Relaxed structures: SrRhAl4Si2

In SrRhAl4Si2, every Sr atom was replaced by Ca or La. Each began in the structure of SrRhAl4Si2, and the atoms and the lattice relaxed within its symmetry.

SrRhAl4Si2 (P4/mmm), relaxed in SG4 (VASP):
{"group": "P4/mmm", "cell": {"a": 4.176, "c": 8.286}, "sites": [["Al", "4i", 0, 0.5, 0.3327], ["Rh", "1b", 0, 0, 0.5], ["Si", "2h", 0.5, 0.5, 0.1434], ["Sr", "1a", 0, 0, 0]]}

SrRhAl4Si2 (P4/mmm), relaxed in LDA (Quantum ESPRESSO):
{"group": "P4/mmm", "cell": {"a": 4.146, "c": 8.221}, "sites": [["Al", "4i", 0, 0.5, 0.3326], ["Rh", "1b", 0, 0, 0.5], ["Si", "2h", 0.5, 0.5, 0.1435], ["Sr", "1a", 0, 0, 0]]}

CaRhAl4Si2 (P4/mmm), relaxed in PBEsol (VASP):
{"group": "P4/mmm", "cell": {"a": 4.107, "c": 8.36}, "sites": [["Al", "4i", 0, 0.5, 0.3309], ["Ca", "1a", 0, 0, 0], ["Rh", "1b", 0, 0, 0.5], ["Si", "2h", 0.5, 0.5, 0.1405]]}

CaRhAl4Si2 (P4/mmm), relaxed in SG4 (VASP):
{"group": "P4/mmm", "cell": {"a": 4.1, "c": 8.354}, "sites": [["Al", "4i", 0, 0.5, 0.3306], ["Ca", "1a", 0, 0, 0], ["Rh", "1b", 0, 0, 0.5], ["Si", "2h", 0.5, 0.5, 0.1404]]}

CaRhAl4Si2 (P4/mmm), relaxed in LDA (Quantum ESPRESSO):
{"group": "P4/mmm", "cell": {"a": 4.069, "c": 8.29}, "sites": [["Al", "4i", 0, 0.5, 0.3303], ["Ca", "1a", 0, 0, 0], ["Rh", "1b", 0, 0, 0.5], ["Si", "2h", 0.5, 0.5, 0.1403]]}

LaRhAl4Si2 (P4/mmm), relaxed in SG4 (VASP):
{"group": "P4/mmm", "cell": {"a": 4.219, "c": 7.997}, "sites": [["Al", "4i", 0, 0.5, 0.3323], ["La", "1a", 0, 0, 0], ["Rh", "1b", 0, 0, 0.5], ["Si", "2h", 0.5, 0.5, 0.1438]]}

LaRhAl4Si2 (P4/mmm), held on the lattice of SrRhAl4Si2, relaxed in r2SCAN (VASP):
{"group": "P4/mmm", "cell": {"a": 4.199, "c": 8.319}, "sites": [["Al", "4i", 0, 0.5, 0.3348], ["La", "1a", 0, 0, 0], ["Rh", "1b", 0, 0, 0.5], ["Si", "2h", 0.5, 0.5, 0.1422]]}

LaRhAl4Si2 (P4/mmm), held on the lattice of SrRhAl4Si2, relaxed in PBEsol (VASP):
{"group": "P4/mmm", "cell": {"a": 4.181, "c": 8.297}, "sites": [["Al", "4i", 0, 0.5, 0.3335], ["La", "1a", 0, 0, 0], ["Rh", "1b", 0, 0, 0.5], ["Si", "2h", 0.5, 0.5, 0.1417]]}

LaRhAl4Si2 (P4/mmm), held on the lattice of SrRhAl4Si2, relaxed in SG4 (VASP):
{"group": "P4/mmm", "cell": {"a": 4.176, "c": 8.286}, "sites": [["Al", "4i", 0, 0.5, 0.3332], ["La", "1a", 0, 0, 0], ["Rh", "1b", 0, 0, 0.5], ["Si", "2h", 0.5, 0.5, 0.1416]]}

LaRhAl4Si2 (P4/mmm), held on the lattice of SrRhAl4Si2, relaxed in LDA (Quantum ESPRESSO):
{"group": "P4/mmm", "cell": {"a": 4.146, "c": 8.221}, "sites": [["Al", "4i", 0, 0.5, 0.3334], ["La", "1a", 0, 0, 0], ["Rh", "1b", 0, 0, 0.5], ["Si", "2h", 0.5, 0.5, 0.142]]}
